Relaxed structures from a DFT study of Mn at the Σ5 (210)[001] symmetric tilt grain boundary in fcc Rh

They can include metastable forms and reference structures, such as a clean host or a free molecule. Learned potentials proposed many of the starting structures, and made any amorphous part.

A slab (MnRh149, net moment 4.5 μB), relaxed in r2SCAN with the first 25 atoms held:
150
Lattice="9.5015 -4.2492 0 0 8.4984 0 0 0 37.74" pbc="T T F"
Rh 8.548 -3.457 17.471
Rh 2.847 0.792 17.471
Rh 6.647 0.792 17.471
Rh 0.946 5.041 17.471
Rh 4.747 5.041 17.471
Rh 6.647 -1.758 18.122
Rh 0.947 2.491 18.122
Rh 4.747 2.491 18.122
Rh 8.548 2.491 18.122
Rh 2.847 6.74 18.122
Rh 0.947 0.028 19.313
Rh 4.747 0.028 19.313
Rh 8.548 0.028 19.313
Rh 2.847 4.278 19.313
Rh 6.647 4.278 19.313
Rh 6.647 -1.56 20.485
Rh 0.947 2.688 20.485
Rh 4.747 2.688 20.485
Rh 8.548 2.688 20.485
Rh 2.847 6.938 20.485
Rh 8.548 -3.306 21.118
Rh 2.847 0.943 21.118
Rh 6.647 0.943 21.118
Rh 0.946 5.192 21.118
Rh 4.747 5.192 21.118
Rh 2.845 -0.075 6.493
Rh 6.646 -0.075 6.493
Rh 0.945 4.174 6.494
Rh 4.746 4.174 6.493
Rh 8.546 4.174 6.494
Rh 6.646 -2.635 7.256
Rh 0.945 1.614 7.256
Rh 4.745 1.614 7.255
Rh 8.546 1.614 7.256
Rh 2.845 5.863 7.255
Rh 4.745 -0.954 8.011
Rh 8.545 -0.954 8.012
Rh 2.845 3.295 8.011
Rh 6.645 3.295 8.012
Rh 0.944 7.544 8.012
Rh 8.546 -3.464 8.923
Rh 2.845 0.785 8.923
Rh 6.646 0.785 8.923
Rh 0.945 5.035 8.923
Rh 4.745 5.035 8.923
Rh 6.646 -1.754 9.775
Rh 0.945 2.495 9.775
Rh 4.745 2.495 9.775
Rh 8.546 2.495 9.775
Rh 2.845 6.744 9.775
Rh 0.945 -0.071 10.595
Rh 4.746 -0.071 10.595
Rh 8.547 -0.071 10.595
Rh 2.846 4.179 10.595
Rh 6.646 4.179 10.595
Rh 8.546 -2.624 11.459
Rh 2.845 1.626 11.459
Rh 6.646 1.626 11.459
Rh 0.945 5.875 11.459
Rh 4.746 5.875 11.459
Rh 2.846 -0.931 12.316
Rh 6.647 -0.931 12.316
Rh 0.946 3.318 12.316
Rh 4.747 3.318 12.316
Rh 8.547 3.318 12.316
Rh 0.946 0.76 13.127
Rh 4.746 0.76 13.127
Rh 8.547 0.76 13.127
Rh 2.846 5.01 13.127
Rh 6.647 5.01 13.127
Rh 4.747 -1.781 14.018
Rh 8.547 -1.781 14.018
Rh 2.846 2.468 14.018
Rh 6.647 2.468 14.018
Rh 0.946 6.717 14.017
Rh 2.847 -0.082 14.872
Rh 6.648 -0.083 14.872
Rh 0.947 4.167 14.872
Rh 4.747 4.167 14.872
Rh 8.548 4.167 14.872
Rh 6.647 -2.648 15.67
Rh 0.946 1.601 15.67
Rh 4.747 1.601 15.671
Rh 8.547 1.601 15.67
Rh 2.846 5.85 15.67
Rh 4.747 -0.913 16.567
Rh 8.548 -0.913 16.567
Rh 2.847 3.337 16.567
Rh 6.648 3.337 16.567
Rh 0.947 7.586 16.567
Rh 4.747 -0.755 22.035
Rh 8.547 -0.756 22.037
Rh 2.848 3.494 22.037
Rh 6.648 3.494 22.035
Rh 0.947 7.744 22.036
Rh 6.648 -2.474 22.907
Rh 0.947 1.778 22.912
Rh 4.747 1.776 22.908
Rh 8.547 1.776 22.91
Rh 2.848 6.026 22.91
Rh 2.845 0.092 23.712
Rh 6.647 0.089 23.716
Rh 0.947 4.341 23.709
Rh 4.748 4.339 23.717
Rh 8.55 4.341 23.712
Rh 4.745 -1.618 24.589
Rh 8.547 -1.617 24.597
Rh 2.846 2.632 24.597
Rh 6.649 2.632 24.589
Rh 0.946 6.881 24.595
Rh 4.751 0.933 25.445
Rh 6.644 5.182 25.445
Rh 0.947 0.944 25.462
Rh 8.544 0.934 25.457
Rh 2.85 5.184 25.456
Rh 2.846 -0.752 26.27
Rh 6.648 -0.755 26.27
Rh 0.946 3.502 26.275
Rh 4.745 3.495 26.27
Rh 8.547 3.497 26.27
Rh 8.549 -2.45 27.145
Rh 2.845 1.799 27.145
Rh 6.638 1.814 27.134
Rh 0.946 6.036 27.136
Rh 4.755 6.064 27.134
Rh 0.945 0.118 27.98
Rh 4.75 0.116 27.975
Rh 8.548 0.106 27.984
Rh 2.844 4.355 27.984
Rh 6.642 4.365 27.975
Rh 6.656 -1.589 28.81
Mn 0.946 2.66 28.828
Rh 4.736 2.66 28.81
Rh 8.543 2.656 28.81
Rh 2.849 6.905 28.811
Rh 8.551 -3.328 29.725
Rh 2.839 0.922 29.725
Rh 6.642 0.92 29.719
Rh 0.945 5.18 29.701
Rh 4.748 5.169 29.719
Rh 4.753 -0.767 30.486
Rh 8.549 -0.758 30.485
Rh 2.843 3.491 30.485
Rh 6.639 3.483 30.486
Rh 0.946 7.746 30.484
Rh 0.945 1.816 31.224
Rh 8.553 1.791 31.237
Rh 2.84 6.04 31.238
Rh 6.644 -2.459 31.251
Rh 4.75 1.791 31.251

A slab (MnRh150, net moment 4.3 μB), relaxed in r2SCAN with the first 25 atoms held:
151
Lattice="9.5015 -4.2492 0 0 8.4984 0 0 0 37.74" pbc="T T F"
Rh 8.548 -3.457 17.471
Rh 2.847 0.792 17.471
Rh 6.647 0.792 17.471
Rh 0.946 5.041 17.471
Rh 4.747 5.041 17.471
Rh 6.647 -1.758 18.122
Rh 0.947 2.491 18.122
Rh 4.747 2.491 18.122
Rh 8.548 2.491 18.122
Rh 2.847 6.74 18.122
Rh 0.947 0.028 19.313
Rh 4.747 0.028 19.313
Rh 8.548 0.028 19.313
Rh 2.847 4.278 19.313
Rh 6.647 4.278 19.313
Rh 6.647 -1.56 20.485
Rh 0.947 2.688 20.485
Rh 4.747 2.688 20.485
Rh 8.548 2.688 20.485
Rh 2.847 6.938 20.485
Rh 8.548 -3.306 21.118
Rh 2.847 0.943 21.118
Rh 6.647 0.943 21.118
Rh 0.946 5.192 21.118
Rh 4.747 5.192 21.118
Rh 2.845 -0.075 6.493
Rh 6.646 -0.075 6.493
Rh 0.945 4.174 6.493
Rh 4.746 4.174 6.493
Rh 8.546 4.174 6.493
Rh 6.646 -2.635 7.256
Rh 0.945 1.614 7.256
Rh 4.745 1.614 7.256
Rh 8.546 1.614 7.256
Rh 2.845 5.863 7.256
Rh 4.745 -0.954 8.012
Rh 8.545 -0.954 8.012
Rh 2.844 3.295 8.011
Rh 6.645 3.295 8.012
Rh 0.944 7.545 8.012
Rh 8.546 -3.464 8.923
Rh 2.845 0.786 8.923
Rh 6.646 0.785 8.923
Rh 0.945 5.035 8.923
Rh 4.745 5.035 8.923
Rh 6.646 -1.754 9.775
Rh 0.945 2.495 9.775
Rh 4.745 2.495 9.775
Rh 8.546 2.495 9.775
Rh 2.845 6.744 9.775
Rh 0.945 -0.07 10.595
Rh 4.746 -0.07 10.595
Rh 8.547 -0.07 10.595
Rh 2.846 4.179 10.595
Rh 6.646 4.179 10.595
Rh 8.546 -2.623 11.459
Rh 2.846 1.626 11.459
Rh 6.646 1.626 11.459
Rh 0.945 5.875 11.459
Rh 4.746 5.875 11.459
Rh 2.846 -0.931 12.316
Rh 6.647 -0.931 12.316
Rh 0.946 3.318 12.316
Rh 4.747 3.318 12.316
Rh 8.547 3.318 12.316
Rh 0.946 0.76 13.127
Rh 4.746 0.76 13.127
Rh 8.547 0.76 13.127
Rh 2.846 5.01 13.127
Rh 6.647 5.01 13.127
Rh 4.747 -1.781 14.018
Rh 8.547 -1.781 14.018
Rh 2.846 2.468 14.018
Rh 6.647 2.468 14.018
Rh 0.946 6.718 14.018
Rh 2.847 -0.082 14.872
Rh 6.648 -0.082 14.872
Rh 0.947 4.167 14.872
Rh 4.748 4.167 14.872
Rh 8.548 4.167 14.872
Rh 6.647 -2.648 15.671
Rh 0.946 1.601 15.671
Rh 4.747 1.601 15.671
Rh 8.547 1.601 15.671
Rh 2.846 5.85 15.67
Rh 4.747 -0.912 16.567
Rh 8.548 -0.912 16.567
Rh 2.847 3.337 16.567
Rh 6.648 3.337 16.567
Rh 0.947 7.586 16.567
Rh 4.748 -0.758 22.038
Rh 8.549 -0.757 22.037
Rh 2.847 3.495 22.033
Rh 6.647 3.494 22.037
Rh 0.946 7.741 22.038
Rh 6.647 -2.474 22.91
Rh 0.947 1.774 22.91
Rh 4.747 1.774 22.91
Rh 8.548 1.775 22.91
Rh 2.847 6.026 22.91
Rh 2.847 0.089 23.713
Rh 6.649 0.089 23.712
Rh 0.948 4.339 23.716
Rh 4.746 4.339 23.716
Rh 8.547 4.339 23.712
Rh 4.747 -1.617 24.597
Rh 8.547 -1.617 24.593
Rh 2.846 2.635 24.587
Rh 6.647 2.633 24.593
Rh 0.946 6.882 24.597
Rh 0.947 0.937 25.449
Rh 4.748 0.937 25.448
Rh 8.547 0.938 25.456
Rh 2.847 5.189 25.454
Rh 6.649 5.187 25.456
Rh 2.846 -0.753 26.278
Rh 6.649 -0.755 26.272
Rh 0.948 3.502 26.268
Rh 4.744 3.502 26.268
Rh 8.544 3.494 26.271
Rh 8.555 -2.449 27.137
Rh 2.846 1.808 27.127
Rh 6.639 1.8 27.137
Rh 0.945 6.054 27.147
Rh 4.747 6.054 27.147
Rh 0.942 0.11 27.975
Rh 4.75 0.11 27.974
Rh 8.545 0.114 27.978
Rh 2.846 4.361 27.99
Rh 6.648 4.363 27.978
Rh 6.656 -1.595 28.814
Rh 0.94 2.661 28.81
Rh 4.752 2.661 28.809
Rh 8.537 2.654 28.814
Rh 2.846 6.903 28.824
Rh 8.557 -3.321 29.731
Rh 2.845 0.943 29.667
Rh 6.635 0.928 29.731
Rh 0.941 5.169 29.734
Rh 4.748 5.169 29.734
Rh 4.763 -0.771 30.519
Rh 8.543 -0.758 30.492
Rh 2.846 3.479 30.496
Rh 6.649 3.491 30.493
Rh 0.928 7.728 30.519
Rh 6.657 -2.461 31.254
Rh 0.965 1.789 31.274
Rh 4.728 1.789 31.273
Rh 8.536 1.788 31.254
Rh 2.845 6.027 31.263
Mn 2.846 0.057 32.103

A slab (MnRh149, net moment 3.9 μB), relaxed in r2SCAN with the first 25 atoms held:
150
Lattice="9.5015 -4.2492 0 0 8.4984 0 0 0 37.74" pbc="T T F"
Rh 8.548 -3.457 17.471
Rh 2.847 0.792 17.471
Rh 6.647 0.792 17.471
Rh 0.946 5.041 17.471
Rh 4.747 5.041 17.471
Rh 6.647 -1.758 18.122
Rh 0.947 2.491 18.122
Rh 4.747 2.491 18.122
Rh 8.548 2.491 18.122
Rh 2.847 6.74 18.122
Rh 0.947 0.028 19.313
Rh 4.747 0.028 19.313
Rh 8.548 0.028 19.313
Rh 2.847 4.278 19.313
Rh 6.647 4.278 19.313
Rh 6.647 -1.56 20.485
Rh 0.947 2.688 20.485
Rh 4.747 2.688 20.485
Rh 8.548 2.688 20.485
Rh 2.847 6.938 20.485
Rh 8.548 -3.306 21.118
Rh 2.847 0.943 21.118
Rh 6.647 0.943 21.118
Rh 0.946 5.192 21.118
Rh 4.747 5.192 21.118
Mn 0.945 4.174 6.423
Rh 2.856 -0.076 6.493
Rh 6.65 -0.083 6.494
Rh 4.741 4.166 6.494
Rh 8.536 4.173 6.493
Rh 6.643 -2.635 7.255
Rh 0.945 1.578 7.284
Rh 4.749 1.614 7.255
Rh 8.522 1.621 7.255
Rh 2.869 5.871 7.255
Rh 8.562 -0.954 7.994
Rh 4.758 -0.939 8.028
Rh 2.829 3.296 7.994
Rh 6.632 3.31 8.028
Rh 0.944 7.516 8.001
Rh 8.542 -3.462 8.924
Rh 2.85 0.787 8.925
Rh 6.648 0.78 8.921
Rh 0.945 5.04 8.91
Rh 4.744 5.03 8.921
Rh 6.641 -1.758 9.788
Rh 0.945 2.504 9.764
Rh 4.751 2.491 9.788
Rh 8.549 2.488 9.774
Rh 2.843 6.738 9.774
Rh 0.945 -0.072 10.588
Rh 4.747 -0.067 10.603
Rh 8.55 -0.072 10.588
Rh 2.842 4.178 10.589
Rh 6.646 4.182 10.602
Rh 8.548 -2.62 11.459
Rh 2.844 1.629 11.459
Rh 6.648 1.627 11.454
Rh 0.945 5.881 11.475
Rh 4.744 5.876 11.454
Rh 2.849 -0.928 12.316
Rh 6.647 -0.931 12.321
Rh 0.946 3.323 12.316
Rh 4.747 3.319 12.321
Rh 8.544 3.321 12.316
Rh 0.946 0.764 13.125
Rh 4.747 0.762 13.13
Rh 8.543 0.761 13.126
Rh 2.85 5.01 13.126
Rh 6.646 5.011 13.13
Rh 4.746 -1.781 14.019
Rh 8.547 -1.779 14.018
Rh 2.846 2.47 14.018
Rh 6.648 2.468 14.019
Rh 0.946 6.714 14.007
Rh 2.846 -0.082 14.871
Rh 6.647 -0.082 14.873
Rh 0.947 4.166 14.876
Rh 4.748 4.167 14.873
Rh 8.549 4.167 14.871
Rh 6.647 -2.648 15.672
Rh 0.946 1.601 15.671
Rh 4.747 1.602 15.672
Rh 8.547 1.602 15.67
Rh 2.846 5.851 15.67
Rh 4.747 -0.913 16.568
Rh 8.548 -0.912 16.568
Rh 2.848 3.337 16.568
Rh 6.649 3.336 16.568
Rh 0.947 7.584 16.561
Rh 4.747 -0.757 22.038
Rh 8.548 -0.757 22.038
Rh 2.847 3.492 22.038
Rh 6.648 3.492 22.038
Rh 0.947 7.742 22.038
Rh 6.648 -2.474 22.91
Rh 0.947 1.776 22.91
Rh 4.747 1.776 22.91
Rh 8.548 1.775 22.91
Rh 2.847 6.025 22.91
Rh 2.847 0.09 23.712
Rh 6.648 0.09 23.712
Rh 0.947 4.339 23.712
Rh 4.747 4.339 23.712
Rh 8.548 4.339 23.712
Rh 4.747 -1.618 24.595
Rh 8.547 -1.618 24.595
Rh 2.846 2.631 24.595
Rh 6.647 2.632 24.595
Rh 0.946 6.881 24.595
Rh 0.947 0.937 25.454
Rh 4.747 0.937 25.454
Rh 8.548 0.937 25.454
Rh 2.847 5.186 25.454
Rh 6.648 5.186 25.454
Rh 2.846 -0.752 26.271
Rh 6.647 -0.752 26.271
Rh 0.946 3.498 26.271
Rh 4.746 3.498 26.271
Rh 8.547 3.498 26.271
Rh 8.547 -2.447 27.142
Rh 2.846 1.802 27.142
Rh 6.647 1.802 27.141
Rh 0.946 6.052 27.142
Rh 4.747 6.052 27.141
Rh 0.945 0.113 27.977
Rh 4.746 0.113 27.977
Rh 8.547 0.113 27.977
Rh 2.846 4.362 27.977
Rh 6.646 4.362 27.977
Rh 6.646 -1.592 28.814
Rh 0.946 2.657 28.814
Rh 4.746 2.657 28.814
Rh 8.547 2.657 28.814
Rh 2.846 6.906 28.814
Rh 8.546 -3.331 29.726
Rh 2.845 0.918 29.726
Rh 6.646 0.918 29.726
Rh 0.945 5.168 29.726
Rh 4.745 5.168 29.726
Rh 4.746 -0.763 30.489
Rh 8.547 -0.764 30.489
Rh 2.846 3.486 30.489
Rh 6.646 3.486 30.489
Rh 0.945 7.735 30.489
Rh 6.647 -2.457 31.247
Rh 0.946 1.792 31.247
Rh 4.747 1.792 31.247
Rh 8.547 1.792 31.247
Rh 2.846 6.042 31.247

A slab (MnRh149, net moment 4.1 μB), relaxed in r2SCAN with the first 25 atoms held:
150
Lattice="9.5015 -4.2492 0 0 8.4984 0 0 0 37.74" pbc="T T F"
Rh 8.548 -3.457 17.471
Rh 2.847 0.792 17.471
Rh 6.647 0.792 17.471
Rh 0.946 5.041 17.471
Rh 4.747 5.041 17.471
Rh 6.647 -1.758 18.122
Rh 0.947 2.491 18.122
Rh 4.747 2.491 18.122
Rh 8.548 2.491 18.122
Rh 2.847 6.74 18.122
Rh 0.947 0.028 19.313
Rh 4.747 0.028 19.313
Rh 8.548 0.028 19.313
Rh 2.847 4.278 19.313
Rh 6.647 4.278 19.313
Rh 6.647 -1.56 20.485
Rh 0.947 2.688 20.485
Rh 4.747 2.688 20.485
Rh 8.548 2.688 20.485
Rh 2.847 6.938 20.485
Rh 8.548 -3.306 21.118
Rh 2.847 0.943 21.118
Rh 6.647 0.943 21.118
Rh 0.946 5.192 21.118
Rh 4.747 5.192 21.118
Rh 2.855 -0.076 6.506
Rh 6.65 -0.09 6.518
Rh 4.742 4.159 6.518
Rh 8.537 4.174 6.506
Rh 6.656 -2.632 7.258
Rh 0.946 1.576 7.302
Rh 4.735 1.617 7.257
Rh 8.512 1.618 7.285
Rh 2.88 5.868 7.284
Rh 4.749 -0.957 8.027
Rh 8.584 -0.937 8.012
Rh 2.807 3.313 8.012
Rh 6.642 3.293 8.027
Rh 0.944 7.52 8.015
Rh 8.548 -3.463 8.93
Rh 2.844 0.786 8.93
Rh 6.633 0.772 8.928
Rh 0.945 5.025 8.873
Rh 4.757 5.021 8.929
Rh 6.649 -1.756 9.783
Rh 0.945 2.505 9.768
Rh 4.742 2.493 9.782
Rh 8.552 2.485 9.776
Rh 2.839 6.735 9.776
Rh 0.945 -0.072 10.603
Rh 4.745 -0.069 10.605
Rh 8.553 -0.071 10.584
Rh 2.839 4.178 10.585
Rh 6.648 4.18 10.604
Rh 8.549 -2.623 11.462
Rh 2.843 1.626 11.462
Rh 6.639 1.628 11.451
Rh 0.945 5.874 11.463
Rh 4.753 5.877 11.451
Rh 2.85 -0.935 12.313
Rh 6.649 -0.93 12.322
Rh 0.946 3.321 12.318
Rh 4.745 3.319 12.321
Rh 8.543 3.315 12.313
Rh 0.946 0.762 13.128
Rh 4.745 0.76 13.132
Rh 8.542 0.758 13.122
Rh 2.851 5.008 13.122
Rh 6.648 5.009 13.131
Rh 4.747 -1.783 14.017
Rh 8.547 -1.78 14.019
Rh 2.846 2.469 14.019
Rh 6.647 2.466 14.017
Rh 0.946 6.71 14
Rh 2.847 -0.083 14.873
Rh 6.648 -0.083 14.873
Rh 0.947 4.165 14.877
Rh 4.747 4.167 14.873
Rh 8.548 4.166 14.873
Rh 6.647 -2.649 15.672
Rh 0.946 1.599 15.671
Rh 4.746 1.601 15.672
Rh 8.547 1.602 15.67
Rh 2.846 5.851 15.67
Rh 4.747 -0.914 16.566
Rh 8.548 -0.913 16.567
Rh 2.847 3.337 16.567
Rh 6.648 3.335 16.566
Rh 0.947 7.581 16.557
Rh 4.746 -0.756 22.037
Rh 8.547 -0.758 22.037
Rh 2.848 3.492 22.037
Rh 6.649 3.493 22.037
Rh 0.947 7.745 22.032
Rh 6.648 -2.474 22.91
Rh 0.946 1.777 22.91
Rh 4.747 1.775 22.91
Rh 8.548 1.774 22.91
Rh 2.847 6.023 22.91
Rh 2.845 0.09 23.716
Rh 6.647 0.089 23.711
Rh 0.947 4.339 23.713
Rh 4.749 4.339 23.711
Rh 8.55 4.339 23.716
Rh 4.746 -1.617 24.593
Rh 8.547 -1.617 24.597
Rh 2.846 2.632 24.597
Rh 6.647 2.633 24.593
Rh 0.946 6.884 24.587
Rh 8.548 0.937 25.448
Rh 2.847 5.186 25.448
Rh 0.946 0.939 25.454
Rh 4.748 0.937 25.456
Rh 6.646 5.187 25.456
Rh 6.644 -0.755 26.271
Rh 2.843 -0.748 26.268
Rh 0.946 3.496 26.278
Rh 4.749 3.494 26.272
Rh 8.549 3.502 26.268
Rh 8.546 -2.445 27.147
Rh 2.847 1.804 27.147
Rh 6.654 1.8 27.137
Rh 4.739 6.049 27.136
Rh 0.946 6.057 27.128
Rh 0.945 0.112 27.99
Rh 4.748 0.113 27.978
Rh 8.543 0.11 27.974
Rh 2.849 4.359 27.974
Rh 6.644 4.363 27.978
Rh 6.637 -1.595 28.814
Rh 0.945 2.653 28.823
Rh 4.755 2.654 28.814
Rh 8.541 2.661 28.81
Rh 2.852 6.91 28.809
Rh 8.542 -3.329 29.734
Rh 2.848 0.92 29.734
Rh 6.657 0.928 29.73
Rh 0.945 5.193 29.667
Rh 4.734 5.177 29.731
Rh 4.749 -0.758 30.493
Rh 8.529 -0.771 30.52
Rh 2.862 3.478 30.519
Rh 6.643 3.491 30.492
Rh 0.945 7.728 30.496
Rh 6.636 -2.462 31.254
Rh 0.945 1.777 31.262
Rh 4.757 1.788 31.254
Rh 8.566 1.789 31.274
Rh 2.828 6.038 31.273
Mn 0.945 4.307 32.104
